Relaxed structures from a DFT study of the reaction O-H* + TiCl4 → O-TiCl3* + HCl (first ligand exchange) on amorphous Ta2O5 with 4.7 OH per nm²

They can include metastable forms and reference structures, such as a clean host or a free molecule. Learned potentials proposed many of the starting structures, and made any amorphous part.

A slab (Cl4H12O66Ta24Ti), relaxed in r2SCAN+rVV10 with the first 49 atoms held:
107
Lattice="11.1278 0 0 -0.443 11.4116 0 0 0 27.5" pbc="T T F"
H 3.724 9.519 6
H 2.882 7.387 6.176
O 2.842 9.295 6.318
O 2.924 6.495 6.567
H 0.595 9.244 6.573
H 1.854 0.684 7.546
O 0.745 9.534 7.479
H 6.773 5.905 7.679
O 9.882 7.999 7.74
O 7.698 6.181 7.752
O 4.599 10.291 7.785
O 2.536 0.328 8.125
O 4.84 5.154 8.054
Ta 2.679 9.712 8.248
Ta 3.183 6.081 8.387
O 7.596 0.341 8.471
O 9.711 10.951 8.577
H 5.228 4.593 8.747
O 1.61 5.16 8.701
O 10.525 2.332 8.774
O 10.202 5.142 8.752
Ta 9.133 6.652 8.841
O 3.209 7.957 8.753
Ta 5.841 0.005 9.033
O 1.934 2.64 8.963
Ta 10.502 9.309 9.037
O 4.866 1.625 9.154
Ta 9.224 1.087 9.33
Ta 0.371 3.85 9.551
O 7.918 2.576 9.663
O 1.227 9.525 9.707
Ta 3.028 1.444 9.814
O 8.508 8.423 9.819
O 3.427 10.754 9.916
O -0.254 7.551 10.129
O 3.652 5.793 10.381
O 8.093 5.995 10.474
O 5.946 4.169 10.618
O 5.814 10.594 10.649
Ta 7.89 4.029 10.814
O 9.86 3.814 10.904
O 9.649 0.663 11.041
O 5.704 8.032 10.97
O 10.435 9.963 11.014
O 1.763 1.004 11.234
O 3.557 2.826 11.165
O 1.224 3.877 11.188
Ta 7.494 7.897 11.373
O 2.809 8.551 11.393
Ta 0.807 8.469 11.537
Ta 4.329 4.612 11.551
Ta 4.379 9.503 11.601
Ta 0.22 0.013 12.225
O 1.316 6.778 12.432
O 7.692 9.389 12.489
O 3.793 11.159 12.541
O -0.047 2.037 12.56
O 8.01 3.535 12.595
Ta 1.96 2.702 12.714
O 10.291 8.071 12.746
O 1.019 10.01 12.696
O 5.39 5.536 12.839
Ta 10.026 3.595 12.997
O 2.933 4.594 12.974
O 10.023 5.428 12.996
O 7.747 6.815 12.984
O 4.78 8.9 13.331
O 3.57 2.248 13.658
O 9.709 11.081 13.686
O 1.612 0.869 13.775
O 0.808 3.9 13.859
Ta 1.686 5.833 13.972
Ta 3.466 0.336 14.097
Ta 9.646 7.023 14.116
O 7.226 0.035 14.197
Ta 8.175 10.189 14.188
Ta 6.525 5.903 14.295
O 2.967 7.03 14.618
O 9.414 3.18 14.778
O 0.154 6.599 14.949
O 8.684 8.495 14.956
O 2.904 9.994 14.984
O 8.354 5.688 15.145
Ta 4.079 8.521 15.148
O 6.335 4.231 15.186
O 5.635 7.141 15.227
O 4.802 0.762 15.439
O 5.65 9.676 15.802
Ta 8.037 3.774 15.92
O 2.211 4.81 15.874
Ta 6.54 0.352 16.043
H 1.694 4.026 16.089
O 8.043 10.788 16.168
O 7.353 2.047 16.277
H 6.036 9.193 16.582
H 2.386 5.285 16.73
H 8.269 10.193 16.892
O 3.865 8.134 17.033
O 8.676 4.238 17.608
O 5.856 11.396 17.863
Cl 5.603 5.296 18.248
H 8.238 4.755 18.297
Cl 6.621 8.358 18.304
H 5.922 10.612 18.428
Ti 4.435 7.254 18.47
Cl 2.459 6.025 18.607
Cl 4.05 8.313 20.366

A slab (Cl4H12O66Ta24Ti), relaxed in r2SCAN+rVV10 with the first 49 atoms held:
107
Lattice="11.1278 0 0 -0.443 11.4116 0 0 0 27.5" pbc="T T F"
H 3.724 9.519 6
H 2.882 7.387 6.176
O 2.842 9.295 6.318
O 2.924 6.495 6.567
H 0.595 9.244 6.573
H 1.854 0.684 7.546
O 0.745 9.534 7.479
H 6.773 5.905 7.679
O 9.882 7.999 7.74
O 7.698 6.181 7.752
O 4.599 10.291 7.785
O 2.536 0.328 8.125
O 4.84 5.154 8.054
Ta 2.679 9.712 8.248
Ta 3.183 6.081 8.387
O 7.596 0.341 8.471
O 9.711 10.951 8.577
H 5.228 4.593 8.747
O 1.61 5.16 8.701
O 10.525 2.332 8.774
O 10.202 5.142 8.752
Ta 9.133 6.652 8.841
O 3.209 7.957 8.753
Ta 5.841 0.005 9.033
O 1.934 2.64 8.963
Ta 10.502 9.309 9.037
O 4.866 1.625 9.154
Ta 9.224 1.087 9.33
Ta 0.371 3.85 9.551
O 7.918 2.576 9.663
O 1.227 9.525 9.707
Ta 3.028 1.444 9.814
O 8.508 8.423 9.819
O 3.427 10.754 9.916
O -0.254 7.551 10.129
O 3.652 5.793 10.381
O 8.093 5.995 10.474
O 5.946 4.169 10.618
O 5.814 10.594 10.649
Ta 7.89 4.029 10.814
O 9.86 3.814 10.904
O 9.649 0.663 11.041
O 5.704 8.032 10.97
O 10.435 9.963 11.014
O 1.763 1.004 11.234
O 3.557 2.826 11.165
O 1.224 3.877 11.188
Ta 7.494 7.897 11.373
O 2.809 8.551 11.393
Ta 4.33 4.611 11.545
Ta 0.807 8.462 11.539
Ta 4.374 9.52 11.596
Ta 0.228 0.011 12.225
O 1.312 6.749 12.415
O 7.712 9.387 12.487
O 3.799 11.216 12.524
O -0.053 2.038 12.57
O 8.003 3.52 12.591
Ta 1.941 2.711 12.714
O 1.018 10 12.692
O 5.396 5.526 12.838
O 10.311 8.064 12.771
O 2.929 4.609 12.942
Ta 10.012 3.592 13.015
O 9.99 5.428 12.99
O 7.743 6.822 12.989
O 4.774 8.967 13.334
O 1.639 0.867 13.739
O 9.726 11.086 13.694
O 3.523 2.331 13.773
O 0.806 3.917 13.842
Ta 1.701 5.839 13.965
Ta 3.504 0.379 14.099
Ta 9.654 7.002 14.128
Ta 8.197 10.178 14.19
O 6.797 11.41 14.221
Ta 6.516 5.923 14.293
O 2.917 7.129 14.569
O 9.403 3.21 14.791
O 0.164 6.536 14.962
O 8.692 8.479 14.961
O 2.903 10.063 14.991
Ta 4.052 8.563 15.144
O 6.318 4.226 15.166
O 8.331 5.7 15.151
O 5.578 7.164 15.174
O 4.872 0.78 15.422
H 3.069 3.866 15.404
O 2.647 4.697 15.679
Ta 7.998 3.779 15.93
O 5.63 9.662 15.874
Ta 6.575 0.329 16.095
O 8.052 10.754 16.189
O 7.397 2.031 16.307
H 3.231 5.074 16.374
H 6.064 9.127 16.584
H 8.296 10.165 16.914
O 3.732 8.137 17.008
O 8.495 4.354 17.629
O 6.266 0.008 17.894
Cl 4.852 5.27 17.858
H 8.188 5.114 18.139
Cl 6.758 7.831 18.095
Ti 4.389 7.494 18.51
H 5.535 10.768 18.565
Cl 2.61 6.76 19.631
Cl 4.553 9.352 19.844

A slab (Cl4H12O66Ta24Ti), relaxed in r2SCAN+rVV10 with the first 49 atoms held:
107
Lattice="11.1278 0 0 -0.443 11.4116 0 0 0 27.5" pbc="T T F"
H 3.724 9.519 6
H 2.882 7.387 6.176
O 2.842 9.295 6.318
O 2.924 6.495 6.567
H 0.595 9.244 6.573
H 1.854 0.684 7.546
O 0.745 9.534 7.479
H 6.773 5.905 7.679
O 9.882 7.999 7.74
O 7.698 6.181 7.752
O 4.599 10.291 7.785
O 2.536 0.328 8.125
O 4.84 5.154 8.054
Ta 2.679 9.712 8.248
Ta 3.183 6.081 8.387
O 7.596 0.341 8.471
O 9.711 10.951 8.577
H 5.228 4.593 8.747
O 1.61 5.16 8.701
O 10.525 2.332 8.774
O 10.202 5.142 8.752
Ta 9.133 6.652 8.841
O 3.209 7.957 8.753
Ta 5.841 0.005 9.033
O 1.934 2.64 8.963
Ta 10.502 9.309 9.037
O 4.866 1.625 9.154
Ta 9.224 1.087 9.33
Ta 0.371 3.85 9.551
O 7.918 2.576 9.663
O 1.227 9.525 9.707
Ta 3.028 1.444 9.814
O 8.508 8.423 9.819
O 3.427 10.754 9.916
O -0.254 7.551 10.129
O 3.652 5.793 10.381
O 8.093 5.995 10.474
O 5.946 4.169 10.618
O 5.814 10.594 10.649
Ta 7.89 4.029 10.814
O 9.86 3.814 10.904
O 9.649 0.663 11.041
O 5.704 8.032 10.97
O 10.435 9.963 11.014
O 1.763 1.004 11.234
O 3.557 2.826 11.165
O 1.224 3.877 11.188
Ta 7.494 7.897 11.373
O 2.809 8.551 11.393
Ta 0.813 8.476 11.527
Ta 4.335 4.609 11.552
Ta 4.382 9.515 11.612
Ta 0.213 0.008 12.235
O 1.267 6.735 12.345
O 7.734 9.393 12.464
O 3.787 11.186 12.525
O -0.052 2.029 12.551
O 8.005 3.515 12.584
Ta 1.959 2.691 12.712
O 1.011 10.007 12.699
O 10.295 8.088 12.771
O 5.392 5.487 12.898
Ta 10.04 3.6 12.969
O 2.939 4.578 12.972
O 9.97 5.443 12.974
O 7.713 6.824 13.003
O 4.814 8.947 13.345
O 3.567 2.268 13.672
O 9.691 11.102 13.69
O 1.616 0.872 13.759
O 0.785 3.92 13.805
Ta 1.677 5.83 13.896
Ta 3.468 0.348 14.094
Ta 9.657 7.012 14.111
Ta 8.183 10.15 14.193
O 6.672 11.243 14.233
Ta 6.506 5.931 14.345
O 3.013 7.059 14.364
O 9.406 3.174 14.74
O 0.175 6.559 14.917
O 8.615 8.45 14.947
O 2.896 9.999 14.892
O 8.358 5.667 15.145
Ta 4.015 8.496 15.129
O 6.309 4.298 15.312
O 5.589 7.15 15.313
O 4.831 0.765 15.432
Ta 8.067 3.753 15.909
O 2.272 4.936 15.859
Ta 6.522 0.327 16.09
H 3.209 4.827 16.06
O 5.446 9.655 16.073
O 7.37 2.025 16.235
O 8.01 10.777 16.178
H 1.859 5.401 16.651
O 3.265 8.079 16.865
H 5.787 9.211 16.858
H 8.506 10.403 16.916
Cl 0.035 9.287 17.061
O 8.666 4.228 17.604
O 6.209 0.105 17.932
H 9.35 4.811 17.953
Ti 1.99 8.565 18.024
Cl 0.966 6.355 18.089
Cl 2.687 10.783 18.13
H 4.962 11.155 18.344
Cl 2.585 8.25 20.141

A slab (Cl3H11O66Ta24Ti), relaxed in r2SCAN+rVV10 with the first 49 atoms held:
105
Lattice="11.1278 0 0 -0.443 11.4116 0 0 0 27.5" pbc="T T F"
H 3.724 9.519 6
H 2.882 7.387 6.176
O 2.842 9.295 6.318
O 2.924 6.495 6.567
H 0.595 9.244 6.573
H 1.854 0.684 7.546
O 0.745 9.534 7.479
H 6.773 5.905 7.679
O 9.882 7.999 7.74
O 7.698 6.181 7.752
O 4.599 10.291 7.785
O 2.536 0.328 8.125
O 4.84 5.154 8.054
Ta 2.679 9.712 8.248
Ta 3.183 6.081 8.387
O 7.596 0.341 8.471
O 9.711 10.951 8.577
H 5.228 4.593 8.747
O 1.61 5.16 8.701
O 10.525 2.332 8.774
O 10.202 5.142 8.752
Ta 9.133 6.652 8.841
O 3.209 7.957 8.753
Ta 5.841 0.005 9.033
O 1.934 2.64 8.963
Ta 10.502 9.309 9.037
O 4.866 1.625 9.154
Ta 9.224 1.087 9.33
Ta 0.371 3.85 9.551
O 7.918 2.576 9.663
O 1.227 9.525 9.707
Ta 3.028 1.444 9.814
O 8.508 8.423 9.819
O 3.427 10.754 9.916
O -0.254 7.551 10.129
O 3.652 5.793 10.381
O 8.093 5.995 10.474
O 5.946 4.169 10.618
O 5.814 10.594 10.649
Ta 7.89 4.029 10.814
O 9.86 3.814 10.904
O 9.649 0.663 11.041
O 5.704 8.032 10.97
O 10.435 9.963 11.014
O 1.763 1.004 11.234
O 3.557 2.826 11.165
O 1.224 3.877 11.188
Ta 7.494 7.897 11.373
O 2.809 8.551 11.393
Ta 4.33 4.62 11.557
Ta 0.792 8.417 11.562
Ta 4.368 9.523 11.561
Ta -0.233 11.403 12.235
O 1.255 6.77 12.444
O -0.04 2.036 12.547
O 7.716 9.395 12.461
O 3.771 11.149 12.527
O 8.001 3.497 12.585
Ta 1.95 2.715 12.707
O 10.217 8.06 12.72
O 0.979 9.983 12.724
O 5.354 5.569 12.869
Ta 10.024 3.572 12.996
O 2.926 4.579 12.965
O 9.965 5.409 12.977
O 7.691 6.807 12.987
O 4.895 8.977 13.325
O 3.588 2.243 13.646
O 9.646 11.13 13.681
O 1.604 0.878 13.78
O 0.795 3.914 13.851
Ta 3.452 0.366 14.081
Ta 1.739 5.811 14.052
Ta 9.639 6.978 14.086
Ta 8.162 10.134 14.191
Ta 6.497 5.93 14.324
O 3.07 7.144 14.282
O 6.56 11.11 14.266
O 9.389 3.128 14.758
O 0.137 6.612 14.924
O 8.647 8.454 14.92
O 2.801 9.987 14.928
Ta 4.032 8.6 14.986
O 6.248 4.218 15.147
O 8.303 5.619 15.119
O 5.722 7.22 15.346
O 4.737 0.667 15.504
Ta 7.928 3.659 15.831
O 2.378 5.294 15.845
Ta 6.457 0.184 16.13
O 7.271 1.903 16.099
O 7.948 10.682 16.19
O 5.294 9.508 16.299
H 1.932 4.659 16.411
H 3.251 6.793 16.727
O 3.626 7.698 16.807
H 8.164 10.039 16.889
Ti 5.481 7.989 17.52
O 8.416 4.116 17.571
Cl 7.728 8.127 17.87
O 6.304 0.133 17.997
H 7.959 4.745 18.147
Cl 5.469 5.767 18.08
H 5.638 10.894 18.676
Cl 4.831 8.923 19.431

A slab (Cl3H11O66Ta24Ti), relaxed in r2SCAN+rVV10 with the first 49 atoms held:
105
Lattice="11.1278 0 0 -0.443 11.4116 0 0 0 27.5" pbc="T T F"
H 3.724 9.519 6
H 2.882 7.387 6.176
O 2.842 9.295 6.318
O 2.924 6.495 6.567
H 0.595 9.244 6.573
H 1.854 0.684 7.546
O 0.745 9.534 7.479
H 6.773 5.905 7.679
O 9.882 7.999 7.74
O 7.698 6.181 7.752
O 4.599 10.291 7.785
O 2.536 0.328 8.125
O 4.84 5.154 8.054
Ta 2.679 9.712 8.248
Ta 3.183 6.081 8.387
O 7.596 0.341 8.471
O 9.711 10.951 8.577
H 5.228 4.593 8.747
O 1.61 5.16 8.701
O 10.525 2.332 8.774
O 10.202 5.142 8.752
Ta 9.133 6.652 8.841
O 3.209 7.957 8.753
Ta 5.841 0.005 9.033
O 1.934 2.64 8.963
Ta 10.502 9.309 9.037
O 4.866 1.625 9.154
Ta 9.224 1.087 9.33
Ta 0.371 3.85 9.551
O 7.918 2.576 9.663
O 1.227 9.525 9.707
Ta 3.028 1.444 9.814
O 8.508 8.423 9.819
O 3.427 10.754 9.916
O -0.254 7.551 10.129
O 3.652 5.793 10.381
O 8.093 5.995 10.474
O 5.946 4.169 10.618
O 5.814 10.594 10.649
Ta 7.89 4.029 10.814
O 9.86 3.814 10.904
O 9.649 0.663 11.041
O 5.704 8.032 10.97
O 10.435 9.963 11.014
O 1.763 1.004 11.234
O 3.557 2.826 11.165
O 1.224 3.877 11.188
Ta 7.494 7.897 11.373
O 2.809 8.551 11.393
Ta 4.328 4.619 11.557
Ta 0.799 8.399 11.566
Ta 4.364 9.531 11.56
Ta -0.223 11.394 12.232
O 1.267 6.739 12.419
O -0.046 2.027 12.549
O 7.727 9.393 12.461
O 3.779 11.174 12.521
O 7.994 3.495 12.582
Ta 1.94 2.721 12.705
O 10.244 8.057 12.747
O 0.987 9.975 12.72
O 5.353 5.568 12.877
Ta 10.022 3.568 12.995
O 2.918 4.598 12.955
O 9.947 5.412 12.982
O 7.695 6.815 12.995
O 4.884 8.996 13.327
O 3.582 2.289 13.674
O 9.661 11.124 13.684
O 1.625 0.885 13.768
O 0.775 3.919 13.818
Ta 3.479 0.403 14.08
Ta 1.734 5.813 14.065
Ta 9.648 6.968 14.098
Ta 8.175 10.132 14.191
Ta 6.492 5.947 14.325
O 2.959 7.269 14.296
O 6.579 11.116 14.271
O 9.385 3.145 14.759
O 8.653 8.448 14.922
O 0.15 6.574 14.952
Ta 4.013 8.639 14.99
O 2.812 10.055 14.961
O 8.297 5.635 15.131
O 6.242 4.238 15.165
O 5.68 7.231 15.327
O 4.775 0.71 15.5
O 2.497 5.151 15.725
Ta 7.933 3.681 15.841
H 3.144 4.476 15.949
Ta 6.481 0.2 16.134
O 7.292 1.92 16.105
O 7.97 10.687 16.191
O 5.31 9.533 16.312
H 3.251 6.862 16.792
O 3.618 7.765 16.83
H 8.197 10.055 16.894
Ti 5.491 8.031 17.523
O 8.42 4.133 17.581
Cl 7.737 8.103 17.857
O 6.326 0.16 18.001
Cl 5.422 5.791 18.055
H 7.99 4.778 18.158
H 5.663 10.926 18.686
Cl 4.873 8.951 19.45

A slab (Cl3H11O66Ta24Ti), relaxed in r2SCAN+rVV10 with the first 49 atoms held:
105
Lattice="11.1278 0 0 -0.443 11.4116 0 0 0 27.5" pbc="T T F"
H 3.724 9.519 6
H 2.882 7.387 6.176
O 2.842 9.295 6.318
O 2.924 6.495 6.567
H 0.595 9.244 6.573
H 1.854 0.684 7.546
O 0.745 9.534 7.479
H 6.773 5.905 7.679
O 9.882 7.999 7.74
O 7.698 6.181 7.752
O 4.599 10.292 7.785
O 2.536 0.328 8.125
O 4.84 5.154 8.054
Ta 2.679 9.712 8.248
Ta 3.183 6.081 8.387
O 7.596 0.341 8.471
O 9.711 10.951 8.577
H 5.228 4.592 8.747
O 1.61 5.16 8.701
O 10.525 2.332 8.774
O 10.202 5.142 8.752
Ta 9.133 6.652 8.841
O 3.209 7.957 8.753
Ta 5.841 0.005 9.033
O 1.934 2.64 8.963
Ta 10.502 9.309 9.037
O 4.866 1.625 9.154
Ta 9.224 1.087 9.33
Ta 0.372 3.85 9.551
O 7.918 2.576 9.663
O 1.227 9.526 9.707
Ta 3.028 1.444 9.814
O 8.508 8.423 9.819
O 3.427 10.754 9.916
O -0.254 7.551 10.128
O 3.652 5.792 10.381
O 8.093 5.994 10.474
O 5.946 4.169 10.618
O 5.814 10.594 10.649
Ta 7.89 4.029 10.814
O 9.86 3.814 10.904
O 9.649 0.663 11.041
O 5.704 8.032 10.97
O 10.435 9.963 11.014
O 1.763 1.004 11.234
O 3.557 2.826 11.165
O 1.224 3.877 11.188
Ta 7.494 7.897 11.373
O 2.809 8.551 11.393
Ta 4.33 4.62 11.557
Ta 0.791 8.416 11.562
Ta 4.367 9.524 11.561
Ta -0.232 11.402 12.234
O 1.256 6.768 12.441
O -0.041 2.035 12.547
O 7.716 9.395 12.46
O 3.772 11.15 12.527
O 8.001 3.497 12.585
Ta 1.95 2.715 12.707
O 10.217 8.06 12.719
O 0.979 9.982 12.724
O 5.353 5.571 12.87
Ta 10.024 3.572 12.996
O 2.925 4.58 12.963
O 9.965 5.409 12.978
O 7.691 6.807 12.988
O 4.892 8.976 13.326
O 3.589 2.246 13.647
O 9.647 11.13 13.681
O 1.606 0.879 13.779
O 0.794 3.914 13.851
Ta 3.454 0.369 14.081
Ta 1.74 5.811 14.052
Ta 9.64 6.978 14.086
Ta 8.162 10.134 14.19
Ta 6.496 5.932 14.324
O 3.063 7.149 14.287
O 6.56 11.109 14.267
O 9.39 3.13 14.759
O 0.139 6.612 14.924
O 8.648 8.454 14.92
O 2.802 9.991 14.93
Ta 4.032 8.604 14.988
O 6.247 4.219 15.147
O 8.303 5.62 15.119
O 5.721 7.221 15.347
O 4.738 0.672 15.505
Ta 7.928 3.662 15.831
O 2.389 5.281 15.836
Ta 6.459 0.186 16.129
O 7.272 1.905 16.096
O 7.95 10.683 16.189
O 5.294 9.51 16.301
H 1.976 4.61 16.387
H 3.256 6.795 16.734
O 3.627 7.702 16.811
H 8.167 10.042 16.889
Ti 5.484 7.992 17.522
O 8.412 4.116 17.573
Cl 7.731 8.126 17.868
O 6.309 0.136 17.996
H 7.954 4.742 18.15
Cl 5.469 5.77 18.083
H 5.647 10.897 18.677
Cl 4.837 8.927 19.434

A slab (Cl3H11O66Ta24Ti), relaxed in r2SCAN+rVV10 with the first 49 atoms held:
105
Lattice="11.1278 0 0 -0.443 11.4116 0 0 0 27.5" pbc="T T F"
H 3.724 9.519 6
H 2.882 7.387 6.176
O 2.842 9.295 6.318
O 2.924 6.495 6.567
H 0.595 9.244 6.573
H 1.854 0.684 7.546
O 0.745 9.534 7.479
H 6.773 5.905 7.679
O 9.882 7.999 7.74
O 7.698 6.181 7.752
O 4.599 10.291 7.785
O 2.536 0.328 8.125
O 4.84 5.154 8.054
Ta 2.679 9.712 8.248
Ta 3.183 6.081 8.387
O 7.596 0.341 8.471
O 9.711 10.951 8.577
H 5.228 4.593 8.747
O 1.61 5.16 8.701
O 10.525 2.332 8.774
O 10.202 5.142 8.752
Ta 9.133 6.652 8.841
O 3.209 7.957 8.753
Ta 5.841 0.005 9.033
O 1.934 2.64 8.963
Ta 10.502 9.309 9.037
O 4.866 1.625 9.154
Ta 9.224 1.087 9.33
Ta 0.371 3.85 9.551
O 7.918 2.576 9.663
O 1.227 9.525 9.707
Ta 3.028 1.444 9.814
O 8.508 8.423 9.819
O 3.427 10.754 9.916
O -0.254 7.551 10.129
O 3.652 5.793 10.381
O 8.093 5.995 10.474
O 5.946 4.169 10.618
O 5.814 10.594 10.649
Ta 7.89 4.029 10.814
O 9.86 3.814 10.904
O 9.649 0.663 11.041
O 5.704 8.032 10.97
O 10.435 9.963 11.014
O 1.763 1.004 11.234
O 3.557 2.826 11.165
O 1.224 3.877 11.188
Ta 7.494 7.897 11.373
O 2.809 8.551 11.393
Ta 4.322 4.613 11.559
Ta 0.798 8.409 11.568
Ta 4.365 9.526 11.568
Ta -0.214 11.395 12.225
O 1.246 6.789 12.47
O 7.702 9.403 12.469
O 3.78 11.174 12.517
O -0.041 2.022 12.558
O 8.005 3.495 12.579
Ta 1.957 2.709 12.709
O 10.191 8.084 12.722
O 0.99 9.977 12.724
O 2.908 4.593 12.948
O 5.367 5.502 12.902
Ta 10.032 3.581 12.968
O 9.951 5.422 13
O 7.671 6.819 13.008
O 4.863 8.985 13.323
O 3.595 2.275 13.646
O 9.691 11.102 13.69
O 1.637 0.872 13.772
O 0.776 3.906 13.827
Ta 3.484 0.38 14.082
Ta 1.697 5.772 14.077
Ta 9.629 7.011 14.096
Ta 8.181 10.158 14.176
O 3.021 7.159 14.298
O 6.686 11.289 14.256
Ta 6.478 5.928 14.35
O 9.387 3.162 14.743
O 0.118 6.632 14.946
O 2.926 10.042 14.943
Ta 4.051 8.526 15.015
O 8.62 8.474 14.965
O 8.325 5.672 15.161
O 6.294 4.267 15.274
O 5.599 7.175 15.331
O 4.82 0.775 15.473
O 2.299 5.138 15.771
Ta 8.036 3.746 15.894
Ta 6.518 0.326 16.103
O 5.446 9.662 16.087
O 8.006 10.769 16.183
O 7.362 2.022 16.275
H 2.747 5.557 16.51
H 6.015 9.096 16.62
O 3.272 8.033 16.847
H 8.464 10.368 16.928
Cl 0.374 9.493 17.044
O 8.595 4.228 17.616
H 9.214 4.897 17.919
O 6.269 0.106 17.968
Ti 2.108 8.506 18.013
H 5.256 10.93 18.475
Cl 1.435 6.682 19.061
Cl 3.14 9.915 19.391
